Relaxed structures from a DFT study of the aqueous equilibrium [Ru(H2O)6]³⁺ + C7H5N2⁻ ⇌ [Ru(C7H6N2)(OH)(H2O)4]²⁺ + H2O; ligand, in any protonation state: benzimidazole

They can include metastable forms and fragments. Learned potentials proposed many of the starting structures.

A dissolved species (7 C, 15 H, 2 N, 5 O and 1 Ru atoms, charge +2, doublet), relaxed in B3LYP-D4 in a continuum of water:
30
pbc="F F F"
Ru -0.963 -1.419 0.322
C 1.557 2.016 0.36
C 2.28 3.017 -0.293
C 2.261 2.993 -1.686
C 1.547 2.003 -2.396
C 0.828 1.006 -1.74
C 0.834 1.025 -0.339
N 0.242 0.183 0.607
C 0.597 0.642 1.806
N 1.372 1.733 1.704
H 2.834 3.773 0.266
H 2.812 3.755 -2.241
H 1.562 2.017 -3.488
H 0.285 0.243 -2.295
H 0.298 0.205 2.756
O -2.319 -0.575 1.737
O 0.272 -2.263 -0.88
O -2.076 -0.491 -1.208
O -2.346 -3.021 0.153
O 0.027 -2.401 1.901
H 1.754 2.253 2.493
H -3.21 -0.369 1.408
H -2.438 -1.068 2.566
H 0.13 -2.003 -1.805
H -1.833 -0.762 -2.111
H -2.045 0.481 -1.214
H -2.033 -3.88 0.487
H -2.688 -3.187 -0.742
H -0.45 -3.186 2.223
H 0.911 -2.723 1.648

A dissolved species (7 C, 15 H, 2 N, 5 O and 1 Ru atoms, charge +2, doublet), relaxed in B3LYP-D4 in a continuum of water:
30
pbc="F F F"
Ru -0.991 1.448 0.355
C 0.602 -2.502 -0.112
C 1.601 -3.386 -0.531
C 2.729 -2.821 -1.122
C 2.849 -1.423 -1.288
C 1.85 -0.547 -0.869
C 0.71 -1.102 -0.269
N -0.45 -0.521 0.255
C -1.208 -1.522 0.695
N -0.621 -2.716 0.498
H 1.496 -4.464 -0.399
H 3.536 -3.471 -1.466
H 3.747 -1.018 -1.759
H 1.951 0.527 -1.017
H -2.185 -1.408 1.16
O -2.742 1.067 -0.322
O 0.88 2.011 1.2
O -0.245 1.759 -1.564
O -1.516 3.526 0.489
O -1.631 1.231 2.329
H -1.021 -3.615 0.761
H -2.738 0.334 -0.961
H 0.927 2.92 1.542
H 1.703 1.857 0.709
H -0.333 1.019 -2.19
H -0.627 2.534 -2.012
H -1.695 3.946 -0.37
H -2.31 3.695 1.026
H -2.343 0.584 2.481
H -1.927 2.057 2.75

A dissolved species (7 C, 15 H, 2 N, 5 O and 1 Ru atoms, charge +2, doublet), relaxed in B3LYP-D4 in a continuum of water:
30
pbc="F F F"
Ru 1.244 -0.523 -1.195
C -1.205 1.672 1.522
C -2.329 1.796 2.342
C -3.193 0.704 2.388
C -2.937 -0.468 1.642
C -1.814 -0.587 0.826
C -0.94 0.507 0.769
N 0.257 0.713 0.076
C 0.683 1.932 0.397
N -0.158 2.538 1.251
H -2.515 2.705 2.917
H -4.086 0.753 3.015
H -3.638 -1.303 1.707
H -1.627 -1.496 0.255
H 1.588 2.4 0.017
O 1.405 0.834 -2.541
O 3.049 0.188 -0.371
O -0.529 -1.276 -2.052
O 2.315 -1.895 -2.41
O 1.21 -2.061 0.275
H 0.717 0.733 -3.221
H 3.227 -2.077 -2.124
H 3.614 -0.514 -0.006
H -0.396 -1.602 -2.959
H 1.461 -1.818 1.182
H -0.035 3.478 1.623
H 1.893 -2.762 -2.537
H -1.261 -0.638 -2.113
H 3.6 0.656 -1.023
H 0.399 -2.592 0.348

A dissolved species (7 C, 15 H, 2 N, 5 O and 1 Ru atoms, charge +2, doublet), relaxed in B3LYP-D4 in a continuum of water:
30
pbc="F F F"
Ru -1.665 0.049 -0.764
C 2.001 1.03 1.187
C 3.2 0.675 1.812
C 3.463 -0.688 1.93
C 2.56 -1.656 1.439
C 1.367 -1.297 0.815
C 1.088 0.072 0.694
N 0.013 0.763 0.126
C 0.271 2.061 0.272
N 1.439 2.263 0.901
H 3.891 1.433 2.184
H 4.387 -1.015 2.411
H 2.804 -2.715 1.549
H 0.681 -2.054 0.439
H -0.378 2.868 -0.059
O -1.518 1.632 -2.149
O -0.479 -1.163 -2.045
O -2.805 1.181 0.287
O -1.943 -1.521 0.613
O -3.349 -0.728 -1.798
H -0.163 -2.011 -1.689
H -1.536 1.345 -3.078
H -3.459 -1.694 -1.767
H -1.607 -2.38 0.305
H -3.181 0.699 1.043
H 1.831 3.176 1.126
H -1.534 -1.38 1.485
H 0.286 -0.745 -2.477
H -3.419 -0.474 -2.734
H -2.247 2.272 -2.059

A dissolved species (7 C, 15 H, 2 N, 5 O and 1 Ru atoms, charge +2, doublet), relaxed in B3LYP-D4 in a continuum of water:
30
pbc="F F F"
Ru -1.595 -0.092 -0.878
C 2.534 -0.135 0.253
C 3.54 -0.089 1.224
C 3.125 0.023 2.549
C 1.755 0.088 2.89
C 0.757 0.043 1.92
C 1.161 -0.072 0.582
N 0.431 -0.138 -0.608
C 1.319 -0.232 -1.593
N 2.582 -0.235 -1.125
H 4.595 -0.138 0.95
H 3.875 0.063 3.342
H 1.473 0.178 3.941
H -0.298 0.098 2.188
H 1.075 -0.296 -2.652
O -1.83 1.538 0.472
O -3.711 -0.008 -1.246
O -1.929 -1.364 0.717
O -1.368 1.281 -2.408
O -1.545 -1.56 -2.107
H 3.419 -0.294 -1.703
H -1.048 2.064 0.708
H -2.535 2.171 0.253
H -4.042 -0.79 -1.721
H -4.262 0.062 -0.447
H -2.746 -1.887 0.637
H -1.221 -1.991 0.948
H -2.177 1.776 -2.627
H -0.654 1.937 -2.319
H -0.679 -2.001 -2.137

A dissolved species (7 C, 15 H, 2 N, 5 O and 1 Ru atoms, charge +2, doublet), relaxed in B3LYP-D4 in a continuum of water:
30
pbc="F F F"
Ru 0.033 1.682 -0.467
C 0.79 -2.362 0.638
C 0.365 -3.669 0.89
C -0.994 -3.927 0.721
C -1.89 -2.916 0.308
C -1.461 -1.615 0.056
C -0.098 -1.341 0.233
N 0.65 -0.174 0.06
C 1.915 -0.481 0.339
N 2.041 -1.769 0.693
H 1.067 -4.444 1.201
H -1.374 -4.934 0.906
H -2.946 -3.162 0.182
H -2.157 -0.843 -0.269
H 2.75 0.215 0.298
O -0.507 3.694 -0.868
O -1.685 1.611 0.752
O 1.764 1.873 -1.651
O -0.871 1.052 -2.037
O 1.112 2.447 1.208
H 2.916 -2.22 0.954
H -0.129 4.075 -1.679
H -1.463 3.872 -0.905
H -2.51 1.394 0.283
H -1.64 0.986 1.496
H 1.99 2.796 -1.863
H 1.674 1.426 -2.512
H -1.793 0.799 -1.861
H 1.865 3.029 1.009
H 0.583 2.905 1.884

A dissolved species (7 C, 15 H, 2 N, 5 O and 1 Ru atoms, charge +2, doublet), relaxed in B3LYP-D4 in a continuum of water:
30
pbc="F F F"
Ru -1.597 -0.786 0.303
C 2.184 0.361 -1.304
C 3.298 1.204 -1.355
C 3.305 2.282 -0.473
C 2.238 2.504 0.426
C 1.131 1.66 0.473
C 1.109 0.574 -0.414
N 0.179 -0.45 -0.618
C 0.673 -1.232 -1.576
N 1.86 -0.783 -2.014
H 4.117 1.019 -2.051
H 4.153 2.97 -0.475
H 2.283 3.36 1.103
H 0.317 1.84 1.173
H 0.184 -2.119 -1.972
O -2.138 1.248 0.252
O -3.401 -1.156 1.367
O -1.173 -2.847 0.354
O -0.635 -0.57 2.189
O -2.513 -1.078 -1.358
H 2.415 -1.222 -2.747
H -1.983 1.717 1.09
H -1.695 1.783 -0.43
H -3.647 -0.478 2.02
H -3.452 -2.009 1.831
H -1.637 -3.324 1.063
H -1.43 -3.295 -0.472
H -0.672 0.304 2.614
H -0.874 -1.22 2.871
H -2.598 -0.256 -1.87

A dissolved species with 12 outer waters (7 C, 39 H, 2 N, 17 O and 1 Ru atoms, charge +2, doublet), relaxed in B3LYP-D4 in a continuum of water:
66
pbc="F F F"
Ru 0.232 -0.608 0.369
C -2.799 2.073 1.733
C -4.1 2.336 2.17
C -4.959 1.245 2.276
C -4.528 -0.064 1.962
C -3.23 -0.324 1.527
C -2.361 0.77 1.406
N -1.024 0.857 1.016
C -0.683 2.141 1.116
N -1.708 2.901 1.531
H -4.421 3.35 2.418
H -5.986 1.401 2.613
H -5.231 -0.894 2.066
H -2.901 -1.333 1.289
H 0.299 2.54 0.877
O 0.525 0.318 -1.336
O 1.785 0.502 1.261
O -1.318 -1.736 -0.511
O 1.53 -2.158 -0.182
O -0.054 -1.618 2.177
H 0.248 -0.259 -2.069
H 2.502 -1.953 -0.265
H 2.115 0.042 2.074
H -0.923 -2.405 -1.12
H 0.73 -1.539 2.777
H -1.676 3.93 1.667
H 1.234 -2.623 -1.004
H -1.892 -1.175 -1.102
H 2.573 0.686 0.688
H -0.252 -2.587 2.047
O -0.632 -4.186 1.724
H -1.413 -4.204 1.147
H 0.076 -4.57 1.182
O 2.385 1.787 -2.433
H 2.143 2.723 -2.352
H 1.66 1.28 -1.954
O -2.66 -0.248 -2.293
H -3.624 -0.245 -2.392
H -2.377 0.699 -2.227
O 4.14 -1.644 -0.221
H 4.679 -2.029 -0.928
H 4.204 -0.661 -0.321
O -0.517 -1.165 -3.951
H -1.329 -0.793 -3.55
H 0.029 -0.405 -4.265
O 2.292 -1.081 3.378
H 3.048 -1.667 3.099
H 2.474 -0.795 4.285
O -1.369 2.128 -2.169
H -0.628 1.609 -1.77
H -1.617 2.786 -1.504
O 1.101 0.916 -4.79
H 1.643 1.241 -4.035
H 1.742 0.63 -5.458
O 4.312 -2.55 2.387
H 4.13 -3.502 2.367
H 4.315 -2.27 1.441
O -1.708 5.69 1.911
H -1.492 6.201 1.115
H -1.078 6.004 2.58
O 3.92 1.033 -0.332
H 4.575 1.68 -0.029
H 3.505 1.404 -1.153
O 0.2 -3.136 -2.283
H 0.024 -2.463 -2.995
H 0.116 -4.012 -2.685
